Relaxed surfaces of Sc6Ru7Ga16 (Fm-3m)

Miller indices refer to the conventional cell with roughly a = 12.3 Å. A slab's termination, or an adsorbate's site, needn't be the most stable one. Unless it was free, the lattice is the bulk crystal's, which may come from another functional.

A (531) slab (80 Ga, 35 Ru and 30 Sc atoms), relaxed in r2SCAN+rVV10 with the first 54 atoms held:
145
Lattice="15.0475 0 0 -2.5079 14.837 0 0 0 25.2078" pbc="T T F"
Ga 6.921 1.17 10.67
Ru 6.27 3.603 10.742
Ru 13.794 3.603 10.742
Ru 5.016 11.022 10.742
Ru 12.54 11.022 10.742
Ga 5.618 6.037 10.815
Ga 12.54 5.938 10.996
Ga 10.032 10.903 10.96
Ga 3.765 13.348 11.001
Ga 11.289 13.357 11.006
Sc 12.282 0.935 11.102
Sc 3.633 7.984 11.315
Ga 4.063 2.619 11.459
Sc 11.157 8.375 11.528
Ga 2.514 10.599 11.519
Ga 8.476 7.486 11.604
Ru 10.032 5.511 11.78
Ru 1.254 12.929 11.78
Ru 8.778 12.929 11.78
Ga 2.502 0.423 12.042
Sc 8.906 2.647 12.033
Ga 11.587 3.536 11.957
Ga 0.953 8.403 12.102
Sc 1.383 3.038 12.246
Sc 7.781 10.087 12.459
Ga 10.032 0.118 12.601
Ga 7.524 5.084 12.565
Ga -1.257 12.511 12.56
Ga 6.267 12.502 12.555
Ga -0.603 4.985 12.746
Ru 0 0 12.819
Ru 7.524 0 12.819
Ru -1.254 7.419 12.819
Ru 6.27 7.419 12.819
Ga 13.142 9.852 12.891
Ga 2.508 14.719 13.036
Ga 6.273 2.335 13.083
Ga 13.797 2.326 13.078
Ga 5.016 9.753 13.073
Sc 4.759 4.75 13.178
Sc 11.157 11.799 13.391
Ga 11.587 6.434 13.535
Sc 3.633 12.19 13.604
Ga 10.038 14.414 13.596
Ga 0.953 11.301 13.68
Ru 3.762 1.908 13.857
Ru 11.286 1.908 13.857
Ru 2.508 9.326 13.857
Ga 4.063 7.351 14.034
Ga 10.026 4.238 14.119
Sc 1.383 6.462 14.11
Ga 8.476 12.218 14.179
Sc 8.906 6.853 14.323
Sc 0.257 13.902 14.536
Ga 5.807 14.5 7.345
Ru 8.724 5.104 7.796
Ru 7.321 12.621 7.819
Ga 9.184 10.97 7.892
Ru 1.036 5.507 8.028
Sc 6.476 9.93 8.047
Ga 0.814 1.016 8.051
Ga -0.151 7.698 8.087
Ga 6.23 5.04 8.28
Ga 4.873 12.232 8.349
Sc 7.665 2.621 8.412
Ga 13.633 5.093 8.438
Ga 7.517 7.308 8.35
Sc -1.307 10.196 8.374
Ga 11.741 12.242 8.454
Ga 13.158 2.283 8.632
Ga 2.563 7.297 8.649
Ru 3.809 14.632 8.731
Ru 5.017 7.257 8.773
Ga 11.104 9.516 8.797
Ga 3.784 9.584 8.826
Ru 11.301 14.73 8.791
Ga 4.924 1.985 8.944
Ru 12.501 7.359 8.919
Ga 9.994 6.934 9.144
Sc 2.233 11.908 9.1
Sc 11.002 4.319 9.222
Ga 9.134 13.59 9.233
Ga 0.884 3.53 9.414
Sc 3.57 4.617 9.361
Ru 1.284 9.237 9.639
Ru 2.5 1.709 9.729
Ru 8.685 9.132 9.689
Ga 1.474 14.516 9.72
Sc -1.24 13.666 9.927
Ga 8.399 4.716 10.111
Ga 7.492 11.473 10.081
Sc 6.4 14.021 10.104
Sc 0.436 6.175 10.396
Ga 6.241 8.694 10.524
Ga -0.013 11.189 10.528
Ga -0.031 1.267 10.594
Ga -1.173 8.657 10.599
Ga -0.05 8.901 14.55
Ga 1.307 1.466 14.605
Ga 8.811 1.464 14.594
Ru 7.575 3.766 14.693
Ga 2.516 3.918 14.756
Ga 6.814 8.807 14.829
Ru -0.013 3.748 14.89
Ru -1.288 11.212 14.893
Ru 6.286 11.246 14.894
Ga 5.735 13.68 14.886
Ga 6.381 6.09 15.038
Ga 13.75 6.15 15.01
Ga 12.571 13.539 15.041
Sc 12.154 8.617 15.122
Ga 12.517 3.651 15.216
Sc 6.232 0.696 15.477
Sc 13.816 1.135 15.682
Ga 5.086 3.296 15.723
Ga 4.07 10.182 15.773
Ga 11.068 0.316 15.873
Ru 3.969 5.614 15.888
Ru 10.069 13.092 15.925
Ru 11.311 5.715 16.027
Sc 8.849 10.32 16.172
Ga 11.58 11.095 16.233
Ga 2.616 7.887 16.318
Sc 1.413 10.54 16.282
Ga 3.45 1.247 16.362
Sc 10.192 2.919 16.537
Ru 0.141 7.484 16.645
Ga 7.661 12.95 16.747
Ru 1.328 0.121 16.828
Ru 8.672 0.295 16.834
Ga 8.862 5.332 16.832
Ru 7.601 7.586 16.825
Ga 1.67 5.34 16.904
Ga 10.071 7.765 16.851
Ga 5.062 7.565 17.044
Ga -0.66 12.518 17.018
Ga 0.876 2.573 17.12
Ga -1.116 9.675 17.128
Sc 5.017 12.374 17.118
Ga 7.503 2.573 17.174
Sc 14.048 4.719 17.248
Ga 6.308 9.793 17.32
Sc 6.185 5.078 17.529
Ga 12.786 7.195 17.466
Ga 11.813 13.738 17.535

A (211) slab (80 Ga, 35 Ru and 30 Sc atoms), relaxed in r2SCAN+rVV10 with the first 56 atoms held:
145
Lattice="8.6877 0 0 0 21.2804 0 0 0 28.0421" pbc="T T F"
Sc 1.949 5.138 11.686
Sc 6.739 5.138 11.686
Ru 2.172 0 11.814
Ru 6.516 0 11.814
Ga 2.177 7.978 11.817
Ga 6.51 7.978 11.817
Ru 2.172 10.64 11.814
Ru 6.516 10.64 11.814
Ga 2.167 13.302 11.811
Ga 6.521 13.302 11.811
Sc 2.395 16.142 11.943
Sc 6.293 16.142 11.943
Ga 2.694 2.447 12.116
Ga 5.994 2.447 12.116
Ga 0 9.54 12.466
Sc 0 1.955 12.811
Ga 4.344 4.44 13.068
Ru 0 7.093 13.068
Ru 4.344 7.093 13.068
Ga 4.344 9.747 13.068
Ga 4.344 14.435 13.068
Ga 0 15.071 13.062
Ru 0 17.734 13.068
Ga 0 20.396 13.074
Ga 4.344 21.033 13.068
Sc 0 12.232 13.326
Ga 0 4.646 13.671
Ga 2.694 11.74 14.021
Ga 5.994 11.74 14.021
Sc 2.395 19.325 14.194
Sc 6.293 19.325 14.194
Ga 2.167 0.885 14.325
Ga 6.521 0.885 14.325
Ru 2.172 3.547 14.322
Ru 6.516 3.547 14.322
Ga 2.177 6.209 14.319
Ga 6.51 6.209 14.319
Ru 2.172 14.187 14.322
Ru 6.516 14.187 14.322
Sc 1.949 9.049 14.451
Sc 6.739 9.049 14.451
Ga 1.65 16.634 14.624
Ga 7.038 16.634 14.624
Ga 4.344 2.447 14.974
Sc 4.344 16.142 15.319
Ru 0 0 15.576
Ru 4.344 0 15.576
Ga 0 2.654 15.576
Ga 0 7.341 15.576
Ga 4.344 7.978 15.57
Ru 4.344 10.64 15.576
Ga 4.344 13.302 15.582
Ga 0 13.939 15.576
Ga 0 18.627 15.576
Sc 4.344 5.138 15.834
Ga 4.344 18.833 16.179
Ga 0 2.761 7.693
Sc 0 16.195 8.022
Ga 0 8.233 8.138
Ru 0 0.315 8.218
Ga 4.344 2.441 8.192
Ga 4.344 6.921 8.164
Ga 0 13.402 8.169
Ga 4.344 18.568 8.166
Sc 0 5.468 8.328
Ru 0 10.837 8.252
Ga 0 18.898 8.497
Ru 4.344 21.215 8.622
Ga 2.603 4.504 8.883
Ga 6.084 4.504 8.883
Ga 2.11 20.206 8.897
Ga 6.578 20.206 8.897
Ga 2.25 15.031 9.195
Ga 6.437 15.031 9.195
Ru 2.161 6.998 9.314
Ru 6.527 6.998 9.314
Sc 2.299 12.247 9.261
Sc 6.388 12.247 9.261
Ru 2.101 17.636 9.29
Ru 6.587 17.636 9.29
Sc 1.923 1.734 9.451
Sc 6.764 1.734 9.451
Ga 1.732 9.497 9.507
Ga 6.956 9.497 9.507
Ga 4.344 16.582 9.838
Sc 4.344 8.981 10.345
Ru 4.344 14.141 10.478
Ga 0 0.077 10.615
Ru 4.344 3.609 10.573
Ga 0 6.949 10.607
Ga 0 11.481 10.633
Ga 0 16.807 10.637
Ga 4.344 6.172 10.664
Ga 4.344 1.013 10.782
Ru 0 14.156 10.761
Sc 4.344 19.475 10.781
Ga 4.344 11.72 11.087
Ga 1.633 18.846 11.444
Ga 7.055 18.846 11.444
Ga 1.62 4.612 16.506
Ga 7.067 4.612 16.506
Sc 1.897 12.087 16.715
Sc 6.79 12.087 16.715
Ga 2.114 15.029 16.744
Ga 6.574 15.029 16.744
Ru 2.195 7.061 16.776
Ru 6.493 7.061 16.776
Ru 2.173 17.74 16.798
Ru 6.515 17.74 16.798
Ga 2.169 20.371 16.83
Ga 6.518 20.371 16.83
Sc 2.479 1.913 16.98
Sc 6.209 1.913 16.98
Ga 2.805 9.441 17.14
Ga 5.883 9.441 17.14
Ga 0 16.72 17.459
Ga 0 0.955 17.913
Sc 0 9.314 17.865
Ga 0 6.388 18.019
Ru 4.344 14.48 17.99
Ga 4.344 6.855 18.218
Ga 4.344 11.729 18.193
Ru 0 14.32 18.201
Ga 4.344 17.073 18.152
Ga 4.344 0.056 18.269
Ru 0 3.734 18.276
Sc 0 19.399 18.38
Ru 2.126 10.779 19.035
Ru 6.562 10.779 19.035
Ga 0 11.991 19.049
Sc 2.252 5.347 19.071
Sc 6.435 5.347 19.071
Ru 2.055 0.073 19.225
Ru 6.633 0.073 19.225
Ga 2.357 13.381 19.202
Ga 6.331 13.381 19.202
Sc 1.984 16.143 19.226
Sc 6.704 16.143 19.226
Ga 2.737 18.92 19.201
Ga 5.951 18.92 19.201
Ga 2.257 8.216 19.451
Ga 6.431 8.216 19.451
Ga 1.545 2.408 19.674
Ga 7.142 2.408 19.674
Ga 0 0.102 20.557

A (111) slab (32 Ga, 14 Ru and 12 Sc atoms), relaxed in r2SCAN+rVV10 with the first 22 atoms held:
58
Lattice="8.6877 0 0 -4.3438 7.5238 0 0 0 28.0162" pbc="T T F"
Ru 0 2.508 11.881
Ru -2.172 6.27 11.881
Ru 2.172 6.27 11.881
Ga 0 5.016 12.774
Ga 1.65 0.953 12.981
Ga 7.038 0.953 12.981
Ga 4.344 5.618 12.981
Sc 4.344 0.257 13.473
Sc 2.395 3.633 13.473
Sc 6.293 3.633 13.473
Ga 0 2.514 14.543
Ga -2.167 6.267 14.543
Ga 2.167 6.267 14.543
Ga 4.344 2.508 15.18
Ru 2.172 1.254 15.428
Ru 6.516 1.254 15.428
Ru 0 5.016 15.428
Ru 4.344 5.016 15.428
Ga 0 0 15.676
Ga -2.167 3.765 16.313
Ga 2.167 3.765 16.313
Ga 0 7.518 16.313
Ga 2.006 1.158 7.568
Ga 6.682 1.158 7.568
Ga 4.344 5.208 7.568
Ga 0 5.016 7.907
Ga 4.344 2.508 8.327
Ru 4.344 0.06 8.433
Ru 2.224 3.732 8.433
Ru 6.464 3.732 8.433
Ru 0 0 8.609
Ga 0 2.56 9.06
Ga -2.127 6.244 9.06
Ga 2.127 6.244 9.06
Sc 2.402 1.387 10.307
Sc 6.286 1.387 10.307
Sc 4.344 4.751 10.307
Ga -1.605 4.089 10.783
Ga 1.605 4.089 10.783
Ga 0 6.87 10.783
Ga 0 0 11.127
Sc 0 2.205 17.481
Sc -2.434 6.421 17.481
Sc 2.434 6.421 17.481
Ga 2.76 1.593 17.81
Ga 5.928 1.593 17.81
Ga 4.344 4.337 17.81
Ga 0 5.016 18.062
Ru 4.344 0.005 19.037
Ru 2.176 3.759 19.037
Ru 6.511 3.759 19.037
Ga 4.344 2.508 19.839
Ga 0 3.282 20.213
Ga -1.501 5.883 20.213
Ga 1.501 5.883 20.213
Sc 1.924 1.111 20.29
Sc 6.763 1.111 20.29
Sc 4.344 5.302 20.29

A (531) slab (80 Ga, 35 Ru and 30 Sc atoms), relaxed in r2SCAN+rVV10 with the first 58 atoms held:
145
Lattice="15.0475 0 0 -2.5079 14.837 0 0 0 25.8052" pbc="T T F"
Sc 2.765 6.696 10.98
Ga 2.508 1.693 11.086
Ga 1.251 9.111 11.075
Ga 8.775 9.12 11.081
Ga 2.508 11.564 11.122
Ga 9.429 1.594 11.267
Ru 1.254 4.027 11.339
Ru 8.778 4.027 11.339
Ru 0 11.446 11.339
Ru 7.524 11.446 11.339
Ga 8.126 6.461 11.412
Ga 0 6.362 11.593
Ga 12.54 11.327 11.557
Ga -1.251 13.781 11.604
Ga 6.273 13.772 11.598
Sc 14.79 1.359 11.699
Sc 6.141 8.408 11.912
Ga 6.571 3.043 12.056
Sc -1.383 8.799 12.125
Ga 5.022 11.023 12.116
Ga 10.984 7.91 12.201
Ru 12.54 5.935 12.378
Ru 3.762 13.353 12.378
Ru 11.286 13.353 12.378
Ga 5.01 0.847 12.639
Sc 11.414 3.071 12.631
Ga 14.095 3.96 12.555
Ga 3.461 8.827 12.7
Sc 3.89 3.462 12.844
Sc 10.289 10.511 13.057
Ga 12.54 0.542 13.199
Ga 10.032 5.508 13.162
Ga 1.251 12.935 13.157
Ga 8.775 12.926 13.152
Ga 1.905 5.409 13.344
Ru 2.508 0.424 13.416
Ru 10.032 0.424 13.416
Ru 1.254 7.842 13.416
Ru 8.778 7.842 13.416
Ga 0.603 10.276 13.489
Ga 7.524 0.306 13.634
Ga 1.257 2.75 13.675
Ga 8.781 2.759 13.68
Ga 7.524 10.177 13.67
Sc 7.267 5.174 13.776
Sc -1.383 12.223 13.989
Ga -0.953 6.858 14.133
Ga 0.006 0.001 14.193
Sc 6.141 12.614 14.202
Ga 3.461 11.725 14.278
Ru 6.27 2.332 14.455
Ru 13.794 2.332 14.455
Ru 5.016 9.75 14.455
Ga 6.571 7.775 14.632
Ga 12.533 4.662 14.716
Sc 3.89 6.886 14.708
Ga 10.984 12.642 14.777
Sc 11.414 7.277 14.921
Ga 13.79 6.248 7.744
Sc 12.337 8.647 7.816
Ga 10.778 0.031 7.854
Ga 11.691 11.413 8.191
Ru 11.401 5.635 8.35
Ru 9.815 13.075 8.426
Ga 3.37 1.427 8.605
Ru 3.458 5.971 8.622
Ga 2.229 8.117 8.607
Sc 9.06 10.332 8.584
Ga 8.81 5.43 8.907
Ga 9.959 7.687 8.864
Sc 1.285 10.696 8.871
Sc 10.163 2.966 8.965
Ga 1.006 5.503 9
Ga 7.386 12.615 8.963
Ga -0.707 12.724 8.992
Ga 0.679 2.681 9.227
Ru 8.839 0.217 9.331
Ga 5.034 7.673 9.287
Ru 1.297 0.307 9.353
Ru 7.496 7.658 9.385
Ru -0.224 7.891 9.39
Ga 6.302 9.994 9.409
Ga 7.437 2.396 9.505
Ga -1.344 10.21 9.508
Sc 4.735 12.326 9.698
Ga 11.684 13.97 9.807
Sc 13.522 4.529 9.88
Ga 3.419 4.027 10.038
Sc 6.133 5.012 9.958
Ga 12.444 7.165 10.123
Ru 11.256 9.519 10.224
Ru 3.777 9.633 10.21
Ga 6.501 0.11 10.322
Ru 5.016 2.155 10.312
Sc 1.299 14.074 10.524
Ga 10.051 11.869 10.633
Ga 10.923 5.042 10.663
Sc 8.934 14.438 10.655
Ga 11.329 1.817 15.143
Ga 2.47 9.327 15.117
Ga 3.792 1.891 15.201
Sc 2.775 14.32 15.169
Ru 10.097 4.113 15.256
Ga 5.02 4.339 15.359
Ru 2.469 4.197 15.509
Ga 9.311 9.199 15.511
Ru 1.163 11.616 15.511
Ru 8.795 11.686 15.466
Ga 8.915 6.418 15.602
Ga 1.176 6.556 15.628
Ga -0.003 13.984 15.627
Ga 8.106 14.046 15.642
Sc -0.294 9.023 15.714
Ga -0.119 4.172 15.926
Sc 8.715 1.21 16.032
Sc 1.226 1.662 16.295
Ga 6.795 10.414 16.313
Ga 13.605 0.647 16.423
Ga 7.593 3.747 16.38
Ru 6.514 6.046 16.482
Ru 12.564 13.479 16.536
Ru 13.613 6.392 16.611
Sc 3.992 10.843 16.841
Sc 11.164 10.837 16.837
Ga -1.079 11.419 16.82
Ga 5.949 1.689 16.957
Ga 5.237 8.294 17.01
Sc 12.693 3.109 17.122
Ru 2.714 7.889 17.189
Ga 11.303 5.458 17.278
Ru 10.403 7.722 17.292
Ga 9.975 13.361 17.251
Ru 3.846 0.502 17.407
Ru 11.246 0.857 17.427
Ga 7.829 8.136 17.447
Ga 4.207 5.739 17.491
Ga 12.71 8.585 17.527
Ga 1.869 12.907 17.601
Ga 3.407 2.976 17.727
Ga 1.437 10.086 17.702
Ga 9.946 3.068 17.762
Sc 1.542 5.102 17.89
Ga 0.314 7.599 18.077
Ga -0.737 14.169 18.114
Sc 8.624 5.622 18.19
